Relaxed structures: amorphous C35Si31H18N16 at 2.638 g/cm³

A learned potential made each cell by melting and quenching, and DFT then relaxed it at 0 K.

A cell of the glass, at a fixed density (C39H20N18Si35), relaxed in r2SCAN+rVV10:
112
Lattice="10.2757 0 0 0 10.2757 0 0 0 10.2757" pbc="T T T"
Si 7.198 5.894 0.209
C 5.537 6.667 0.178
Si 1.979 1.234 0.288
N 10.242 5.557 0.46
Si 5.573 8.488 0.623
C 7.311 9.319 0.599
Si 1.294 4.527 0.94
C 2.738 5.657 0.879
C 8.194 2.322 0.968
H 8.113 8.709 1.011
H 7.297 0.006 1.118
C 5.036 3.586 1.117
Si 4.515 5.44 1.259
H 2.407 6.573 1.397
H 5.312 0.476 1.591
H 9.556 0.823 1.726
C 9.375 1.91 1.701
C 1.33 8.527 1.675
N 7.716 5.541 1.803
Si 6.617 2.619 1.916
N 4.467 8.726 1.881
C 2.617 0.992 2.039
Si 9.437 5.628 2.001
Si 4.043 2.327 2.287
C 5.537 1.204 2.36
C 0.009 2.602 2.435
Si 2.888 9.232 2.372
C 0.243 4.11 2.509
C 0.115 8.505 2.507
H 9.751 9.4 2.459
C 4.961 5.949 2.978
C 9.52 7.276 3.003
Si 6.646 5.204 3.153
H 5.727 0.707 3.308
Si 1.384 1.663 3.289
Si 4.831 7.787 3.313
C 6.773 3.375 3.604
H 6.483 9.409 3.643
H 8.823 2.774 3.705
H 1.535 9.683 3.748
C 3.421 3.338 3.759
N 6.433 8.4 3.761
C 0.299 7.983 3.878
N 3.269 8.328 3.979
Si 1.067 4.559 4.067
N 2.271 5.746 4.085
Si 7.939 7.578 4.126
H 5.876 3.124 4.184
Si 3.899 5.088 4.223
C 2.135 2.979 4.379
C 8.061 3.048 4.42
C 1.404 0.197 4.467
C 7.398 5.979 4.571
Si 1.946 7.34 4.592
H 8.168 0.914 4.929
H 2.376 0.369 4.952
C 10.008 8.802 4.954
H 5.376 1.251 5.154
Si 8.463 4.65 5.211
N 10.168 4.97 5.289
C 0.421 9.934 5.367
C 8.191 1.881 5.457
C 8.847 8.356 5.572
C 4.628 5.302 5.834
H 4.468 0.053 6.102
Si 6.314 5.806 6.064
C 5.148 0.908 6.168
Si 1.606 2.95 6.233
N 1.448 7.155 6.306
H 6.862 9.931 6.41
Si 9.725 2.012 6.534
C 0.108 0.193 6.628
N 7.485 4.541 6.598
H 4.625 1.728 6.67
Si 0.584 5.644 6.719
C 7.403 1.739 6.823
C 6.445 0.538 6.9
H 6.804 2.637 6.947
C 8.728 8.672 6.951
C 1.928 4.503 7.208
Si 3.661 5.185 7.317
C 9.482 9.706 7.416
N 2.262 1.932 7.511
C 6.533 6.84 7.629
Si 2.157 7.756 7.741
N 2.609 9.425 7.743
Si 1.517 0.445 7.884
N 9.585 5.689 7.901
C 8.576 1.905 8.042
Si 7.826 5.317 8.012
N 3.563 6.787 8.08
Si 7.737 8.001 8.342
Si 2.485 3.335 8.545
N 4.099 3.963 8.567
Si 6.14 0.27 8.723
Si 5.078 7.274 8.715
Si 9.147 0.331 8.972
N 0.951 7.603 9.028
C 5.012 9.17 9.257
N 6.123 1.872 9.352
C 7.084 4.4 9.404
Si 9.969 6.504 9.37
N 7.627 9.627 9.402
Si 3.306 9.756 9.386
Si 7.763 2.677 9.529
C 0.626 0.268 9.624
Si 5.398 3.448 9.568
H 0.543 2.871 9.726
N 8.35 7.047 9.687
C 1.566 3.044 10.108
H 2.703 5.936 10.089
Si 1.35 8.838 10.208

A cell of the glass, at a fixed density (C40H20N18Si35), relaxed in r2SCAN+rVV10:
113
Lattice="10.2995 0 0 0 10.2995 0 0 0 10.2995" pbc="T T T"
Si 5.502 2.396 0.02
C 8.579 7.846 0.008
N 2.091 9.373 0.137
C 6.001 5.826 0.36
C 9.534 8.96 0.381
Si 4.122 5.289 0.484
N 9.303 5.413 0.705
Si 10.241 4.014 0.883
C 8.983 2.564 1.036
Si 0.987 8.314 1.084
H 9.57 1.656 1.258
Si 5.929 0.298 1.433
N 2.041 1.869 1.414
C 6.562 6.504 1.432
Si 2.464 0.144 1.458
Si 8.378 6.672 1.468
C 4.226 9.936 1.756
H 3.432 7.937 1.925
C 4.317 8.594 1.934
C 5.926 2.132 1.963
Si 8.936 9.278 2.167
N 0.821 4.16 2.359
C 1.076 9.722 2.396
Si 5.941 7.948 2.519
C 7.048 9.507 2.468
Si 7.657 2.6 2.64
C 10.284 0.006 2.949
Si 1.675 2.75 2.949
H 5.193 5.836 3.003
C 9.065 7.534 2.956
H 8.709 5.138 3.206
H 0.94 7.314 3.171
H 3.001 5.796 3.334
Si 4.883 2.229 3.536
Si 10.293 5.121 3.496
C 0.021 6.954 3.633
N 3.228 2.826 3.663
H 8.28 7.543 3.726
N 8.154 1.437 3.932
H 2.151 8.723 3.895
C 5.021 6.053 4.064
Si 7.058 0.091 4.159
Si 9.851 1.089 4.337
Si 7.546 4.413 4.254
C 3.534 5.746 4.302
C 5.497 7.622 4.293
C 5.31 0.681 4.675
C 0.568 2.639 4.668
H 0.024 7.218 4.693
C 5.4 3.482 4.914
Si 3.573 3.981 4.948
C 5.884 5.024 4.889
C 2.56 8.732 4.912
C 10.249 4.098 5.004
Si 4.353 9.256 4.962
Si 2.897 6.979 5.502
N 7.606 9.391 5.52
C 8.848 4.506 5.628
H 0.67 4.579 5.656
N 10.183 10.24 5.666
Si 6.433 8.186 5.83
Si 5.708 1.969 6.108
Si 1.535 9.821 6.058
N 2.421 0.954 6.324
Si 1.515 2.436 6.325
H 8.562 3.783 6.394
H 8.105 1.551 6.475
Si 5.705 5.798 6.615
C 1.673 6.265 6.584
N 7.039 6.834 6.621
Si 9.004 9.356 6.589
C 2.766 3.917 6.688
C 4.843 8.695 6.737
Si 8.564 6.145 6.811
N 9.507 7.638 6.805
C 4.297 7.201 6.949
C 7.27 1.86 7.099
H 9.585 2.005 7.069
C 1.916 5.054 7.155
H 7.411 2.925 7.317
N 4.632 2.105 7.433
C 0.098 2.542 7.533
Si 0.747 7.485 7.559
N 1.459 9.058 7.628
Si 3.498 0.886 7.701
H 10.061 3.561 7.716
C 4.64 9.711 7.844
N 5.675 4.684 7.884
Si 4.26 3.644 8.019
C 3.813 6.795 8.193
N 8.338 5.475 8.421
C 8.687 9.954 8.4
H 0.281 2.093 8.496
H 8.083 9.069 8.647
Si 7.506 1.072 8.832
C 5.473 9.743 8.919
N 2.368 1.237 9.001
Si 1.636 5.274 8.979
N 0.564 6.602 9.021
H 6.093 8.844 9.034
Si 1.352 10.032 9.1
Si 6.844 4.92 9.226
C 3.359 6.085 9.151
Si 9.284 6.35 9.548
C 9.786 10.021 9.531
C 5.909 0.55 9.839
C 7.063 3.227 9.812
C 4.022 3.444 9.874
H 9.694 0.704 10.007
N 1.204 3.91 9.96
H 7.577 8.154 10.006
C 8.078 2.362 10.164
Si 2.393 2.584 10.156

A cell of the glass, at a fixed density (C41H21N19Si36), relaxed in r2SCAN+rVV10:
117
Lattice="10.4074 0 0 0 10.4074 0 0 0 10.4074" pbc="T T T"
H 2.641 8.005 0.026
H 1.071 6.557 0.088
Si 9.167 8.273 0.097
C 7.285 8.892 0.294
C 3.555 1.584 0.39
C 7.127 10.239 0.411
Si 7.259 3.722 0.475
H 5.856 7.427 0.78
H 3.395 9.371 0.822
C 9.007 4.37 0.914
Si 8.827 0.356 0.98
C 2.627 8.595 0.955
Si 0.158 2.87 1.074
N 3.861 4.427 1.116
C 1.277 9.33 1.122
Si 2.209 4.962 1.318
C 0.049 8.365 1.556
N 6.325 3.086 1.721
C 3.884 1.576 1.848
N 9.502 1.767 1.785
H 4.771 0.921 1.891
C 9.314 5.077 1.986
H 4.126 7.474 2.008
H 1.427 10.024 1.958
N 1.239 3.718 2.079
H 7.664 7.322 2.051
Si 4.634 3.245 2.155
C 3.066 7.727 2.158
C 2.267 6.408 2.414
H 5.941 10.052 2.603
Si 0.642 7.149 2.825
Si 9.512 9.454 2.846
C 3.001 1.295 3.029
H 2.529 0.315 3.051
H 2.205 2.041 3.071
C 9.833 5.614 3.078
C 7.445 7.383 3.123
H 6.35 7.405 3.172
Si 6.706 2.868 3.405
Si 9.277 1.575 3.533
Si 0.737 4.112 3.704
N 7.572 1.405 3.755
C 8.086 8.658 3.785
Si 6.859 10.144 3.754
N 7.242 4.401 3.882
Si 2.938 8.757 3.878
C 4.956 3.107 4.027
Si 8.138 5.824 3.955
Si 2.9 5.953 4.124
N 4.633 5.984 4.163
C 10.264 0.231 4.291
N 10.131 2.879 4.294
C 1.095 8.054 4.341
H 4.961 6.919 4.389
Si 3.911 1.65 4.666
C 2.084 4.503 4.735
Si 5.554 4.699 4.818
C 2.288 7.391 5.015
Si 0.667 1.776 5.274
C 6.016 10.005 5.376
Si 0.379 9.302 5.476
H 0.141 6.18 5.577
C 5.155 0.694 5.741
C 8.354 6.287 5.729
Si 8.138 8.207 5.671
C 2.49 1.947 5.876
Si 2.63 3.788 6.275
C 9.749 5.962 6.294
C 6.763 9.292 6.287
H 8.539 1.391 6.353
Si 7.002 5.275 6.5
H 4.72 8.116 6.522
N 1.785 9.54 6.536
N 4.333 4.399 6.647
H 9.856 4.912 6.555
Si 2.426 7.938 6.718
C 9.536 8.759 6.796
C 5.427 1.275 6.995
C 0.178 1.661 7.059
N 4.063 7.611 7.121
Si 1.887 0.703 7.18
C 9.061 1.385 7.329
N 7.047 3.667 7.255
Si 5.366 3.108 7.429
Si 4.615 6.065 7.574
Si 10.084 7.176 7.65
C 6.849 9.716 7.707
N 1.813 4.114 7.804
N 6.298 6.25 7.757
N 1.45 7.057 7.904
C 6.168 0.611 8.018
Si 8.801 10.06 7.964
Si 8.229 2.836 8.221
Si 0.617 2.97 8.33
H 6.587 8.906 8.383
N 9.574 3.881 8.632
Si 2.075 5.613 8.681
H 3.512 3.098 8.807
C 2.427 0.512 8.93
N 3.784 5.757 9.044
H 3.287 10.246 8.996
C 4.574 3.006 9.094
Si 7.004 6.457 9.316
C 8.962 6.764 9.291
C 9.587 9.917 9.687
Si 6.343 1.146 9.794
N 7.546 2.443 9.769
Si 9.782 5.161 9.78
H 5.383 8.368 9.791
Si 0.891 0.064 9.984
C 2.39 1.55 10.031
C 4.71 1.839 9.996
C 0.962 2.069 10.029
Si 4.682 4.64 10.025
N 6.399 5.061 10.21
C 1.158 5.489 10.235
C 6.254 7.904 10.278

A cell of the glass, at a fixed density (C39H20N18Si35), relaxed in r2SCAN+rVV10:
112
Lattice="10.2757 0 0 0 10.2757 0 0 0 10.2757" pbc="T T T"
C 4.721 4.922 0.237
H 2.06 5.998 0.155
Si 10.172 10.249 0.248
C 6.899 7.541 0.4
H 1.568 4.253 0.452
H 5.344 4.165 0.71
C 1.397 5.309 0.689
H 9.797 2.855 0.906
H 3.875 5.104 0.897
C 1.342 0.708 1.001
Si 6.342 9.174 1.008
Si 2.688 9.698 1.137
Si 7.518 3.399 1.233
C 8.732 0.439 1.384
Si 4.814 1.776 1.487
N 7.897 5.097 1.47
C 0.482 5.734 1.571
Si 0.329 7.592 1.605
Si 1.706 2.302 1.901
C 9.239 2.87 1.865
Si 7.618 6.771 1.868
C 8.019 9.485 1.967
C 4.142 0.088 2.146
N 6.322 2.439 2.135
C 4.817 8.959 2.149
Si 9.406 4.691 2.343
H 3.501 6.262 2.343
C 9.378 1.441 2.435
C 8.968 8.051 2.386
C 1.858 8.468 2.377
C 0.611 0.906 2.473
C 3.463 2.26 2.663
Si 3.434 7.639 2.862
N 6.483 6.885 3.12
C 3.468 0.927 3.224
H 3.445 3.118 3.331
Si 0.758 9.583 3.433
H 4.945 4.627 3.597
Si 5.659 8.278 3.644
Si 8.052 9.806 3.807
C 8.798 1.231 3.909
Si 6.367 2.762 3.868
C 9.417 8.551 3.862
N 5.83 4.37 4.023
C 8.74 5.121 3.958
H 2.353 4.769 4.103
Si 6.933 5.619 4.174
N 4.258 7.629 4.438
N 6.477 9.529 4.491
C 7.957 2.35 4.701
N 5.255 1.904 4.886
Si 2.823 0.629 4.995
C 9.987 7.681 4.991
N 0.389 2.8 5.112
Si 9.212 3.736 5.052
C 1.201 10.126 5.121
Si 10.153 1.149 5.203
C 2.228 5.029 5.164
H 1.511 5.854 5.196
Si 9.022 6.23 5.393
Si 5.535 0.295 5.484
C 4.271 2.684 5.525
H 3.186 5.412 5.526
H 4.577 3.711 5.672
N 7.184 6.334 5.667
C 3.025 2.253 5.794
N 4 9.949 5.769
Si 1.703 3.472 6.027
Si 4.032 8.268 6.024
Si 0.897 8.544 6.041
N 9.423 4.829 6.381
Si 7.633 1.742 6.52
N 9.14 0.871 6.57
C 2.461 7.716 6.731
H 8.953 7.6 6.847
N 6.438 0.508 6.879
H 5.151 4.608 7.127
Si 6.607 6.873 7.155
C 5.265 8.158 7.457
N 0.425 9.001 7.638
N 1.215 3.67 7.7
C 8.225 7.526 7.668
Si 9.403 10.062 7.84
Si 10.069 4.559 7.92
C 2.49 7.354 8.043
Si 6.404 9.581 8.1
C 5.504 4.458 8.153
Si 6.414 2.848 8.31
C 8.061 8.903 8.273
H 1.599 3.045 8.398
C 6.51 5.566 8.495
N 10.184 6.176 8.553
H 3.515 5.159 8.717
C 8.768 6.456 8.663
Si 0.787 7.681 8.716
H 3.783 1.067 8.763
C 7.916 5.333 8.838
Si 4.045 7.812 8.934
H 3.775 3.499 9.138
C 4.279 4.474 9.109
N 9.473 0.797 9.188
C 8.646 4.088 9.191
H 2.748 9.673 9.156
Si 5.018 1.47 9.486
C 7.661 2.989 9.689
C 6.314 0.136 9.815
Si 8.455 7.977 9.786
N 3.251 9.117 9.854
Si 7.996 1.147 10.046
H 9.319 4.411 10.004
Si 5.626 6.461 9.95
C 10.257 8.367 10.246

A cell of the glass, at a fixed density (C41H22N18Si36), relaxed in r2SCAN+rVV10:
117
Lattice="10.3821 0 0 0 10.3821 0 0 0 10.3821" pbc="T T T"
Si 5.359 8.754 0.049
Si 0.304 0.299 0.066
N 4.154 7.568 0.318
Si 1.881 5.308 0.361
Si 7.46 6.678 0.427
C 6.436 0.647 0.544
N 6.964 8.324 0.492
H 7.883 2.61 0.583
Si 9.292 4.6 0.626
Si 2.492 8.117 0.552
H 4.261 0.527 0.668
C 0.66 3.934 0.786
H 2.854 2.367 0.95
Si 7.825 9.823 0.879
C 5.186 0.01 0.954
N 3.445 4.922 0.987
C 10.248 7.249 1.025
N 6.215 5.684 1.158
N 5.325 3.017 1.273
Si 4.567 6.205 1.303
C 9.044 6.313 1.315
C 1.36 6.786 1.313
C 8.181 3.291 1.412
H 10.069 8.179 1.569
N 0.661 0.016 1.685
Si 3.686 3.358 1.658
Si 6.529 4.115 1.982
Si 2.074 9.602 2.261
C 9.045 2.495 2.431
H 8.77 6.301 2.372
C 8.488 9.85 2.549
Si 0.323 3.266 2.575
H 10.352 5.526 2.646
N 3.331 0.291 2.854
Si 9.937 0.758 2.877
C 3.927 6.877 2.912
H 7.051 7.497 2.903
Si 5.053 10.349 2.874
Si 1.996 6.826 3.108
H 5.771 2.09 3.268
N 1.018 1.936 3.361
H 8.573 2.519 3.421
N 3.383 3.199 3.377
C 0.135 4.878 3.493
N 1.55 8.461 3.493
Si 2.644 1.628 3.741
C 8.123 9.197 3.696
N 5.923 1.201 3.756
C 6.392 4.42 3.77
C 4.4 7.768 3.821
C 6.997 8.147 3.778
C 5.549 8.781 3.788
C 1.399 5.439 4.229
H 8.95 6.185 4.197
C 9.343 5.187 4.469
H 1.575 8.782 4.454
Si 2.726 4.232 4.659
C 9.845 0.187 4.755
Si 7.821 4.254 4.906
C 8.833 9.647 4.888
Si 5.43 4.418 5.32
C 2.669 0.794 5.407
Si 6.495 1.664 5.359
N 8.04 2.578 5.444
Si 6.747 6.888 5.351
Si 3.946 7.061 5.521
Si 5.234 9.488 5.538
C 3.827 5.268 5.746
C 0.079 0.925 5.819
Si 0.242 5.431 5.765
H 8.564 9.215 5.849
C 3.442 10.051 5.839
N 5.365 2.793 5.995
H 0.119 7.831 6.073
C 1.487 1.113 6.211
N 6.293 0.22 6.33
C 6.915 5.27 6.266
C 5.553 7.827 6.258
Si 9.422 2.317 6.464
Si 2.008 2.971 6.489
C 2.693 9.158 6.597
H 1.651 9.432 6.735
C 0.269 3.789 6.761
C 0.155 7.011 6.805
C 3.024 7.803 7.011
H 1.616 0.827 7.276
H 9.568 7.005 7.318
Si 4.853 2.685 7.646
H 9.043 9.787 7.557
C 3.197 3.276 7.82
Si 3.394 5.023 7.798
Si 4.719 7.632 7.837
N 8.705 1.91 8.028
Si 1.584 7.19 8.008
Si 6.114 0.022 8.102
Si 6.406 5.293 8.133
H 0.45 9.734 8.232
N 4.811 5.971 8.351
Si 8.369 0.268 8.549
Si 0.362 4.412 8.506
H 8.259 6.877 8.481
H 0.635 1.643 8.583
Si 8.002 3.295 8.655
C 6.25 3.507 8.734
N 5.345 8.948 8.718
C 4.894 1.255 8.771
C 1.812 5.575 8.817
H 3.937 0.746 8.91
C 8.924 4.826 9.147
C 7.862 6.037 9.066
C 0.99 9.586 9.176
C 1.697 8.466 9.316
C 0.644 1.873 9.649
C 0.639 3.176 9.887
N 9.001 10.344 10.123
Si 5.739 2.232 10.153
H 10.195 7.513 10.344

A cell of the glass, at a fixed density (C39H20N18Si35), relaxed in r2SCAN+rVV10:
112
Lattice="10.2757 0 0 0 10.2757 0 0 0 10.2757" pbc="T T T"
Si 0.513 4.311 0.108
Si 2.631 0.051 0.245
C 0.793 0.172 0.425
Si 4.682 8.257 0.435
Si 5.748 5.223 0.501
Si 0.257 1.939 0.58
Si 9.084 6.95 0.61
H 8.151 2.242 1.05
C 1.61 3.044 1.105
N 4.821 6.597 1.149
C 9.687 5.38 1.379
Si 5.873 0.654 1.534
Si 8.654 9.683 1.528
C 9.096 2.263 1.589
N 6.51 4.363 1.779
C 2.031 6.993 1.776
C 0.288 9.876 1.801
N 8.383 7.958 1.871
C 4.652 9.422 2.017
C 3.194 10.018 2.054
Si 8.172 4.638 2.35
Si 3.603 6.13 2.308
N 7.282 0.102 2.375
N 5.009 1.911 2.355
N 3.769 4.379 2.395
Si 1.711 8.798 2.511
H 0.379 0.399 2.568
Si 0.655 6.069 2.613
Si 2.296 3.469 2.656
Si 5.291 3.574 2.739
C 8.911 3.026 2.875
Si 3.74 1.061 3.232
H 8.211 2.477 3.529
Si 8.561 7.526 3.537
N 1.278 4.612 3.597
C 5.017 9.05 3.596
N 2.54 2.172 3.72
C 7.979 5.772 3.877
Si 6.759 9.762 3.893
C 0.056 7.255 3.95
N 3.578 6.344 4.086
H 5.646 3.691 4.176
Si 9.98 3.769 4.208
H 6.929 5.704 4.182
C 0.912 8.423 4.193
H 2.361 10.086 4.32
C 4.627 0.05 4.635
N 7.988 8.84 4.598
Si 4.265 7.734 4.742
N 5.992 0.535 5.032
C 8.929 5.149 4.984
Si 2.425 5.179 4.956
H 7.558 2.696 5.064
Si 1.82 1.788 5.268
C 0.111 2.414 5.34
C 1.99 10.213 5.34
C 0.965 9.156 5.362
Si 10.119 6.447 5.614
H 6.273 6.962 5.672
H 8.346 4.666 5.768
C 9.344 1.804 5.941
C 7.925 2.29 6.008
C 3.25 3.911 6.086
C 1.425 5.959 6.179
Si 3.582 9.865 6.241
C 2.971 2.625 6.431
H 4.955 5.172 6.382
Si 7.914 8.611 6.353
H 9.525 0.88 6.48
Si 6.623 1.089 6.557
C 6.757 7.243 6.612
C 3.952 8.03 6.598
C 0.286 8.938 6.646
H 7.867 3.134 6.698
C 9.547 7.841 6.755
C 4.004 4.922 6.869
H 7.288 6.35 6.953
Si 2.757 6.521 7.18
N 7.305 9.97 7.407
H 1.06 0.403 7.554
Si 3.837 1.475 7.616
N 5.53 1.881 7.663
C 0.446 9.792 7.714
Si 5.438 7.704 7.822
H 8.807 1.901 7.978
H 7.593 4.093 8.229
H 0.483 2.958 8.403
Si 9.387 7.06 8.428
Si 4.165 5.053 8.692
C 5.594 6.124 8.736
H 1.984 1.551 8.917
C 8.739 2.378 8.947
C 7.606 3.366 9.049
C 2.693 6.107 9.046
Si 5.984 2.496 9.229
Si 6.966 9.894 9.192
C 3.024 1.501 9.304
C 10.117 2.902 9.293
N 5.718 8.696 9.298
C 8.002 6.638 9.418
Si 10.134 9.486 9.449
C 2.114 4.792 9.505
C 6.748 5.981 9.464
H 8.491 1.559 9.613
C 0.197 7.677 9.788
N 4.776 3.771 9.88
H 7.818 3.954 9.938
N 3.112 8.701 10.017
N 8.469 9.716 10.038
N 6.184 1 10.134
Si 2.928 3.258 10.085
Si 2.004 7.359 10.167
